Relaxed structures: GaP/In0.375Ga0.625P on In0.125Ga0.875P(001)

Each layer is strained to the substrate's lattice, and an alloy is one quasirandom cell.

Bulk In0.375Ga0.625P, strained in its (001) plane (In0.375Ga0.625P), relaxed in r2SCAN+rVV10:
{"group": "Pm", "cell": {"a": 7.765, "b": 7.765, "c": 11.423, "beta": 90.0}, "sites": [["Ga", "1a", 0.5038, 0, 0.0579], ["Ga", "1a", 0.5052, 0, 0.5673], ["Ga", "1a", 0.9959, 0, 0.0587], ["Ga", "1b", 0.5043, 0.5, 0.0571], ["Ga", "2c", 0.2548, 0.2458, 0.8174], ["Ga", "2c", 0.7451, 0.2457, 0.3065], ["Ga", "2c", 0.7463, 0.2458, 0.8173], ["In", "1a", 0.9935, 0, 0.5673], ["In", "1b", 0.5059, 0.5, 0.5668], ["In", "1b", 0.9928, 0.5, 0.5671], ["In", "1b", 0.9968, 0.5, 0.0581], ["In", "2c", 0.2546, 0.2448, 0.308], ["P", "1a", 0.2502, 0, 0.9417], ["P", "1a", 0.2632, 0, 0.4488], ["P", "1a", 0.7356, 0, 0.4313], ["P", "1a", 0.7499, 0, 0.9379], ["P", "1b", 0.2491, 0.5, 0.438], ["P", "1b", 0.2639, 0.5, 0.9322], ["P", "1b", 0.7369, 0.5, 0.9285], ["P", "1b", 0.7492, 0.5, 0.4205], ["P", "2c", 0.5027, 0.2367, 0.6953], ["P", "2c", 0.5114, 0.25, 0.1751], ["P", "2c", 0.9884, 0.2362, 0.1851], ["P", "2c", 0.9987, 0.25, 0.7056]]}

A superlattice of the two layers (39 Ga, 9 In and 48 P atoms), relaxed in r2SCAN:
96
Lattice="7.7654 0 0 0 7.7654 0 0 0 33.2937" pbc="T T T"
Ga 0 3.923 0.631
Ga 0 7.721 0.624
Ga 3.883 7.72 0.632
Ga 3.883 3.925 0.664
P 1.934 3.911 1.992
P 5.832 3.911 1.992
P 1.939 7.734 1.979
P 5.826 7.734 1.979
Ga 1.938 1.938 3.304
Ga 5.827 1.938 3.304
Ga 1.937 5.825 3.358
Ga 5.828 5.825 3.358
P 0 1.94 4.661
P 3.883 1.94 4.657
P 0 5.825 4.699
P 3.883 5.824 4.693
Ga 0 0.008 6.024
Ga 3.883 0.007 6.023
Ga 0 3.875 6.025
Ga 3.883 3.875 6.024
P 1.939 0.004 7.369
P 5.826 0.004 7.369
P 1.941 3.879 7.374
P 5.825 3.879 7.374
Ga 1.938 1.938 8.718
Ga 5.827 1.938 8.718
Ga 1.939 5.828 8.719
Ga 5.827 5.828 8.719
P 0 1.94 10.068
P 3.883 1.932 10.054
P 0 5.827 10.077
P 3.883 5.832 10.064
Ga 0 0.008 11.427
Ga 3.883 0.007 11.422
Ga 0 3.876 11.42
Ga 3.883 3.875 11.384
P 1.961 3.871 12.744
P 5.804 3.871 12.744
P 1.943 0.013 12.777
P 5.822 0.013 12.777
Ga 1.958 1.957 14.134
Ga 5.808 1.957 14.134
Ga 1.957 5.81 14.082
Ga 5.808 5.81 14.082
P 0 5.749 15.376
P 3.883 5.825 15.446
P 3.883 1.936 15.526
P 0 2.026 15.454
Ga 0 3.926 16.834
Ga 3.883 3.919 16.834
In 0 7.735 16.897
Ga 3.883 7.723 16.852
P 1.944 3.977 18.182
P 5.821 3.977 18.182
P 2.062 7.668 18.315
P 5.703 7.668 18.315
In 1.985 1.981 19.705
In 5.78 1.981 19.705
Ga 1.978 5.781 19.7
Ga 5.787 5.781 19.7
P 0 5.814 21
P 3.883 5.709 21.127
P 0 1.932 21.189
P 3.883 2.046 21.319
In 0 3.922 22.67
Ga 3.883 3.921 22.678
In 0 7.709 22.671
In 3.883 7.716 22.671
P 2.046 3.902 24.137
P 5.719 3.902 24.137
P 1.943 7.756 24.255
P 5.822 7.756 24.255
Ga 1.977 1.981 25.533
Ga 5.789 1.981 25.533
Ga 1.977 5.793 25.532
Ga 5.789 5.793 25.532
P 0 2.06 26.836
P 0 5.714 26.793
P 3.883 5.821 26.914
P 3.883 1.946 26.958
In 0 7.744 28.248
Ga 0 3.919 28.274
Ga 3.883 3.914 28.293
Ga 3.883 7.734 28.291
P 1.937 3.973 29.633
P 5.828 3.973 29.633
P 2.028 7.675 29.712
P 5.738 7.675 29.712
In 1.957 1.962 31.133
In 5.809 1.962 31.133
Ga 1.957 5.804 31.119
Ga 5.808 5.804 31.119
P 0 5.819 32.481
P 3.883 5.801 32.513
P 0 1.942 32.674
P 3.883 1.955 32.707
